Relaxed structures: amorphous Ge31Ga15Se54

A learned potential made each cell by melting and quenching, and set its density. DFT then relaxed only the atoms.

A cell of the glass (Ga12Ge25Se43), relaxed in r2SCAN-D3:
80
Lattice="12.8903 0 0 0 12.8903 0 0 0 12.8903" pbc="T T T"
Ge 0.815 2.315 0.15
Ge 4.059 3.728 0.27
Ge 8.506 11.152 0.679
Se 11.815 0.994 1.021
Se 6.062 10.52 1.086
Se 7.893 7.359 1.285
Ge 5.736 0.295 1.519
Se 3.749 5.863 1.621
Ga 2.349 0.929 1.67
Ga 7.844 3.253 1.991
Se 9.97 4.392 1.952
Ga 1.179 5.515 2.047
Se 4.175 2.384 2.331
Se 2.422 9.456 2.292
Ge 0.385 10.672 2.278
Se 8.073 0.839 2.611
Ga 6.841 8.922 2.691
Ge 11.125 2.403 2.993
Ge 0.35 0.202 3.089
Se 11.807 8.689 3.072
Ge 1.142 7.655 3.25
Se 0.554 3.499 3.426
Ga 4.878 5.712 3.8
Se 4.723 12.049 3.873
Se 6.668 3.985 4.028
Se 5.285 8.028 4.347
Se 8.179 10.219 4.287
Ga 7.021 12.439 4.542
Se 10.692 12.405 4.521
Se 9.054 6.947 4.656
Ge 2.753 0.25 5.286
Se 3.091 5.176 5.34
Ga 11.138 8.008 5.361
Ga 8.489 4.802 5.536
Se 1.343 11.02 5.574
Ga 12.721 4.118 5.658
Ge 2.048 7.497 5.675
Ge 7.315 8.487 5.96
Ga 10.027 0.949 6.327
Se 10.351 3.423 6.285
Ge 12.014 11.535 6.295
Se 12.694 6.406 6.365
Se 7.745 0.314 6.692
Se 11.047 9.546 7.145
Ge 5.952 2.335 7.22
Se 4.348 12.55 7.169
Se 1.073 2.819 7.265
Se 6.799 4.844 7.282
Ge 3.4 3.814 7.559
Ge 5.45 10.128 7.709
Se 3.894 8.3 7.892
Se 11.524 0.185 8.02
Se 9.778 6.596 9.068
Ge 8.065 8.459 9.119
Ge 7.835 5.368 9.401
Ge 3.595 12.469 9.446
Se 1.561 11.136 9.458
Ge 0.586 4.14 9.58
Se 2.925 4.974 9.612
Ga 2.257 8.684 9.557
Se 6.436 1.836 9.659
Se 0.109 7.731 9.886
Se 5.365 10.9 10.123
Ge 7.833 11.922 10.099
Se 6.318 6.959 10.216
Se 0.887 1.728 10.664
Ge 7.868 3.349 10.79
Ge 3.42 1.614 10.961
Se 10.14 2.913 11.25
Se 8.748 9.698 11.302
Se 2.946 8.654 11.899
Ga 1.823 10.825 11.867
Se 7.823 0.196 12.243
Ge 0.511 7.879 12.291
Ge 10.544 5.114 12.414
Ge 6.684 8.502 12.358
Se 0.234 4.701 12.731
Se 3.348 12.536 12.657
Se 12.537 10.46 12.809
Se 6.706 4.014 12.878

A cell of the glass (Ga12Ge25Se44), relaxed in r2SCAN-D3:
81
Lattice="12.9494 0 0 0 12.9494 0 0 0 12.9494" pbc="T T T"
Ge 10.3 12.946 0.025
Se 11.708 3.419 0.128
Ga 3.195 7.557 0.073
Ga 12.682 7.669 0.086
Se 10.347 7.201 0.431
Ga 4.11 1.903 0.617
Ge 7.377 11.444 0.562
Ge 5.568 4.951 0.81
Ga 4.042 10.915 0.823
Se 6.044 9.443 0.883
Se 1.987 2.743 1.181
Se 8.029 4.691 1.342
Se 0.348 9.211 1.955
Ge 8.175 2.219 2.139
Se 10.906 0.056 2.295
Se 3.86 7.273 2.446
Ge 0.469 0.074 2.493
Se 5.54 2.124 2.585
Se 7.675 12.054 2.939
Ge 9.877 6.39 3.098
Se 3.603 11.699 3.079
Se 0.462 5.432 3.233
Ga 1.613 7.582 3.252
Ge 5.566 9.06 3.335
Ge 11.21 9.86 3.302
Ge 2.314 3.632 3.47
Ge 10.728 2.756 3.684
Se 7.84 7.871 3.699
Ge 5.572 12.892 3.707
Se 0.362 1.996 4.267
Se 12.896 11.475 4.503
Se 11.114 7.871 4.887
Se 9.869 1.085 5.442
Se 10.105 4.589 5.439
Se 1.487 8.249 5.583
Ge 12.862 6.119 5.702
Se 6.673 2.966 5.814
Se 5.027 6.506 5.755
Ge 7.611 6.705 5.9
Ge 12.357 0.384 6.098
Ga 5.933 0.599 6.167
Ge 9.428 10.458 6.328
Se 4.411 10.272 6.634
Ge 9.021 2.979 6.838
Ga 3.497 7.982 6.895
Ga 5.035 4.421 7.091
Se 2.69 4.008 7.217
Se 7.69 12.274 7.359
Se 8.112 8.623 7.552
Ge 0.354 10.731 7.606
Ga 6.465 10.29 7.984
Se 4.507 0.788 8.189
Ge 1.947 1.35 8.189
Se 11.652 7.13 8.37
Se 10.844 10.853 8.425
Ga 3.837 11.428 8.768
Se 11.725 3.108 8.915
Se 6.262 4.893 9.042
Ge 0.576 8.617 8.966
Se 2.795 7.697 9.177
Ge 9.242 2.835 9.488
Se 1.637 11.843 9.508
Ge 1.992 4.727 9.585
Ge 10.333 8.81 9.945
Ge 11.918 5.367 10.175
Se 5.487 10.329 10.173
Se 9.265 5.237 10.337
Ge 4.416 4.912 10.509
Se 1.965 2.305 10.562
Ga 12.488 2.245 11.115
Se 12.559 9.265 11.13
Ge 6.555 12.616 11.379
Se 12.012 12.892 11.393
Se 5.451 3.176 11.949
Se 5.249 6.737 11.909
Se 4.196 12.829 12.284
Se 2.591 9.725 12.403
Se 8.451 1.516 12.681
Ga 9.885 4.886 12.658
Se 1.413 6.028 12.709
Se 9.53 10.667 12.863

A cell of the glass (Ga12Ge25Se43), relaxed in r2SCAN-D3:
80
Lattice="12.8903 0 0 0 12.8903 0 0 0 12.8903" pbc="T T T"
Se 11.903 0.073 0.028
Se 9.266 2.592 0.082
Ga 0.09 5.789 0.224
Se 5.954 0.713 0.607
Se 3.499 6.666 0.783
Se 8.451 10.731 0.888
Ga 4.214 4.347 0.977
Ge 3.354 12.006 0.974
Se 1.406 10.076 1.128
Ge 11.834 10.676 1.303
Ge 6.374 9.15 1.497
Se 0.187 3.61 1.557
Se 6.413 4.479 1.746
Ge 7.662 2.341 1.95
Se 12.32 7.118 2.194
Ge 2.467 3.2 2.648
Se 5.065 11.135 2.642
Se 9.515 4.731 2.767
Se 2.633 0.658 2.91
Ge 10.233 0.509 3.235
Ge 11.873 4.944 3.288
Ge 1.909 7.606 3.34
Se 11.95 11.574 3.713
Se 4.876 7.436 3.811
Se 8.599 8.312 3.87
Se 8.132 12.174 4.199
Ga 4.396 9.712 4.452
Ga 1.31 12.205 4.496
Ga 8.756 5.948 4.667
Ge 6.25 2.656 4.843
Se 2.042 9.902 4.858
Se 2.099 3.262 5.02
Ge 10.929 8.461 5.172
Se 10.566 1.73 5.372
Ga 8.025 10.063 5.467
Ge 8.243 1.249 5.742
Se 1.166 6.741 5.706
Ge 12.582 4.701 5.769
Se 7.025 4.894 6.002
Ge 5.103 6.41 5.951
Ga 3.014 5.186 6.24
Se 10.507 6.248 6.292
Se 5.776 10.284 6.384
Se 4.799 1.798 6.556
Se 1.64 12.802 6.855
Se 9.732 9.668 7.123
Ge 12.541 1.562 7.674
Ge 5.793 8.093 7.697
Ge 0.48 10.829 7.947
Se 8.115 0.139 7.96
Ge 8.554 7.745 8.428
Ga 6.013 1.276 8.464
Se 3.017 4.405 8.509
Se 3.475 8.501 8.48
Se 10.194 3.357 8.59
Se 11.45 12.383 8.803
Se 0.046 6.028 9.131
Ge 3.423 6.447 9.678
Ge 9.156 1.567 9.799
Se 4.639 0.063 10.024
Ge 10.887 6.947 10.046
Se 0.78 2.167 10.101
Se 6.967 2.892 10.129
Ga 12.02 3.98 10.069
Se 7.981 9.595 10.058
Se 5.716 6.096 10.207
Se 1.721 11.154 10.335
Ga 12.837 12.843 10.723
Se 11.539 9.115 11.186
Ga 6.508 8.019 11.315
Ge 5.274 1.793 11.486
Ge 1.995 6.73 11.76
Ge 1.118 9.209 11.765
Se 3.459 3.194 11.922
Se 10.926 5.223 11.913
Ge 6.953 11.751 11.885
Ge 9.416 0.38 12.153
Ga 9.222 9.091 12.169
Se 5.114 9.75 12.269
Se 8.167 7.086 12.809

A cell of the glass (Ga12Ge25Se44), relaxed in r2SCAN-D3:
81
Lattice="12.9494 0 0 0 12.9494 0 0 0 12.9494" pbc="T T T"
Ga 7.182 0.909 0.266
Se 9.481 12.946 0.445
Se 9.684 3.774 0.849
Se 6.162 5.678 0.794
Se 12.789 2.226 0.989
Ga 1.378 7.657 1.005
Ga 11.037 5.735 1.116
Se 9.593 7.641 1.063
Se 2.201 5.324 1.387
Se 2.624 12.11 1.401
Ga 0.368 12.816 1.395
Ge 4.152 1.959 2
Ga 7.6 6.907 2.232
Ge 11.617 10.005 2.176
Se 6.689 2.127 2.254
Ga 0.592 3.927 2.546
Se 6.756 9.174 2.659
Ge 10.142 0.851 2.819
Se 0.803 8.957 2.858
Ge 3.953 4.347 3.001
Ge 5.353 12.921 3.235
Se 11.742 5.342 3.382
Se 12.062 12.297 3.37
Ga 8.387 9.966 4.289
Se 1.959 3.489 4.439
Se 8.438 12.404 4.401
Ge 9.686 3.98 4.491
Se 8.109 6.022 4.464
Se 10.524 8.902 4.503
Se 3.931 10.739 4.743
Ga 5.445 8.928 4.78
Ge 2.323 0.99 4.865
Se 4.281 6.916 5.09
Ge 5.885 4.819 5.258
Se 4.787 1.219 5.416
Se 0.152 6.886 5.982
Ge 2.079 8.579 5.957
Se 0.381 10.96 6.337
Se 7.311 9.265 6.357
Ge 11.117 10.13 6.499
Ge 9.637 12.155 6.527
Se 11.143 1.039 6.676
Ge 0.544 4.531 6.936
Se 10.389 4.516 6.92
Ge 4.151 12.053 6.854
Se 1.486 1.458 7.277
Se 6.77 4.224 7.502
Se 3.174 4.593 7.458
Ge 8.343 6.037 7.633
Ge 6.317 11.004 7.819
Ge 12.879 12.68 8.222
Ge 9.656 2.447 8.287
Ga 12.843 7.583 8.277
Se 8.241 12.374 8.39
Se 10.873 8.95 8.546
Se 5.58 7.537 8.551
Se 2.088 8.564 8.615
Ga 3.389 6.54 8.909
Se 4.924 1.493 9.105
Ge 2.77 2.688 9.079
Se 12.58 5.4 9.315
Ge 5.357 9.719 9.877
Se 11.397 2.15 10.277
Se 2.553 12.024 10.439
Se 8.772 5.777 10.53
Ge 6.229 6.641 10.853
Se 3.322 5.679 11.113
Ge 4.294 0.497 11.194
Ge 1.048 4.923 11.248
Se 7.495 2.443 11.312
Ge 9.388 8.111 11.374
Ge 1.059 2.332 11.542
Se 7.016 8.893 11.663
Ga 9.852 2.033 12.022
Se 2.674 8.724 12.243
Se 5.824 12.098 12.363
Se 3.788 2.408 12.535
Ga 7.836 4.539 12.486
Se 12.582 6.639 12.456
Ge 1.878 10.918 12.47
Se 12.484 11.35 12.568

A cell of the glass (Ga12Ge25Se43), relaxed in r2SCAN-D3:
80
Lattice="12.8903 0 0 0 12.8903 0 0 0 12.8903" pbc="T T T"
Ga 10.471 1.22 0.197
Ge 0.137 4.658 0.309
Se 3.106 9.123 0.344
Se 12.874 1.162 0.459
Ge 5.405 9.865 0.627
Ge 4.291 3.389 0.678
Ge 2.285 11.509 0.803
Ge 10.726 7.452 0.893
Se 9.476 5.446 0.957
Ge 7.19 7.998 0.996
Se 5.076 5.811 1.22
Se 9.434 9.384 1.521
Ge 1.976 3.748 1.769
Se 0.285 10.291 1.895
Se 12.648 6.641 2.098
Se 9.405 1.728 2.261
Ge 1.733 8.216 2.421
Ge 3.014 5.872 2.582
Se 7.303 12.227 2.629
Se 5.621 2.578 2.841
Ge 5.554 10.719 2.92
Ge 9.197 4.661 3.329
Ge 6.204 5.014 3.377
Se 6.487 8.423 3.501
Se 1.705 2.262 3.698
Ga 8.879 8.858 3.908
Ge 10.989 1.236 4.165
Se 3.727 11.515 4.217
Ga 3.869 2.864 4.465
Se 9.935 6.765 4.555
Se 11.322 3.612 4.701
Se 4.036 5.311 4.795
Ga 8.189 12.087 4.805
Ge 1.511 8.555 4.988
Se 9.95 10.558 5.1
Se 0.647 6.457 5.694
Se 8.737 1.323 5.822
Se 0.476 10.544 5.832
Ge 0.639 3.399 5.884
Se 3.693 8.655 6.315
Ga 4.627 12.324 6.275
Se 4.392 1.856 6.637
Se 6.782 11.335 6.726
Ga 9.044 6.448 6.813
Se 0.347 1.047 6.862
Se 7.018 7.675 6.985
Ga 2.022 10.07 7.509
Se 10.713 7.954 7.769
Ge 8.234 0.117 7.944
Ga 2.384 1.168 7.997
Se 9.121 4.374 8.049
Ga 12.871 6.842 7.954
Se 3.538 4.974 8.337
Ge 6.508 3.936 8.444
Ga 3.445 7.322 8.367
Se 3.399 11.83 8.393
Se 12.539 4.826 9.142
Se 1.41 8.412 9.216
Se 11.499 10.924 9.198
Se 6.679 1.42 9.266
Ge 7.134 7.318 9.335
Ge 11.437 1.947 9.418
Ge 10.096 12.713 9.743
Ga 10.343 8.978 9.924
Ge 6.006 10.582 9.875
Ga 1.857 4.497 9.977
Se 4.98 8.125 10.139
Se 2.457 2.047 10.304
Ge 8.769 5.565 10.294
Se 8.094 9.133 10.746
Se 6.616 4.424 10.931
Ge 0.368 0.815 11.003
Se 1.361 11.425 11.298
Se 10.015 2.902 11.373
Ge 7.583 2.057 11.626
Se 11.829 8.063 11.702
Se 9.181 12.321 11.926
Se 5.357 11.664 11.984
Se 2.23 5.527 12.094
Ge 12.064 10.645 12.458

A cell of the glass (Ga12Ge25Se44), relaxed in r2SCAN-D3:
81
Lattice="12.9494 0 0 0 12.9494 0 0 0 12.9494" pbc="T T T"
Se 6.004 5.562 0.029
Se 4.478 2.147 0.442
Se 3.291 11.284 0.611
Se 2.223 4.87 0.842
Ge 7.16 7.678 0.835
Se 10.274 3.951 1.093
Ga 10.217 6.338 1.213
Se 12.282 7.429 1.557
Ga 3.282 0.404 1.714
Se 1.015 1.172 1.68
Ge 4.367 5.746 1.698
Se 4.095 8.097 1.866
Ge 9.057 10.474 1.854
Se 6.671 11.192 1.957
Se 10.017 12.727 1.992
Ge 7.853 4.033 2.245
Ge 1.658 3.213 2.587
Ge 7.546 0.587 2.692
Se 8.348 6.478 2.8
Ga 12.681 6.173 3.462
Ge 2.483 8.991 3.491
Se 12.669 3.801 3.684
Se 5.16 4.675 3.727
Se 4.39 0.68 3.869
Se 9.541 9.469 3.919
Ge 3.596 2.868 4.1
Se 9.051 3.455 4.428
Se 1.969 6.71 4.401
Se 7.446 12.68 5.219
Se 10.973 0.008 5.301
Se 11.089 6.746 5.287
Se 4.066 10.049 5.519
Ga 9.317 11.198 5.49
Ge 11 4.228 5.995
Se 1.551 0.201 6.107
Ge 9.001 1.567 6.085
Se 0.147 9.624 6.071
Ga 0.361 7.182 6.173
Se 6.649 7.715 6.2
Se 2.771 3.482 6.257
Ge 4.444 5.588 6.491
Ga 2.171 10.926 6.696
Se 6.359 4.148 7.079
Ga 12.344 0.288 7.215
Ge 4.881 8.78 7.529
Se 9.401 9.774 7.563
Ge 7.576 6.118 7.757
Se 4.903 0.802 7.946
Se 0.845 5.685 7.903
Ge 2.545 1.692 8.043
Ge 9.904 5.202 8.115
Ga 11.79 9.702 8.08
Se 12.104 2.436 8.155
Ge 2.519 8.414 8.84
Se 8.358 0.499 8.862
Se 6.156 10.341 9.051
Se 2.348 10.898 9.093
Se 12.051 11.828 9.183
Ge 4.472 6.072 9.325
Ge 11.917 6.176 9.302
Ga 9.599 11.509 9.253
Ga 10.216 1.84 9.477
Ge 5.831 2.484 9.685
Ge 4.508 12.068 9.766
Se 6.762 6.514 9.936
Se 9.059 3.92 10.048
Se 12.235 8.422 10.007
Se 3.655 3.814 10.128
Se 3.641 7.828 10.954
Se 12.697 5.045 11.226
Ge 5.972 9.128 11.296
Se 8.88 11.027 11.527
Se 11.396 1.312 11.575
Ge 5.769 0.819 11.783
Ga 10.809 3.74 11.763
Ge 2.396 2.825 12.129
Se 9.237 7.427 12.224
Ga 9.498 0.234 12.61
Se 7.764 1.803 12.706
Ge 5.501 11.391 12.659
Ge 10.455 9.537 12.842
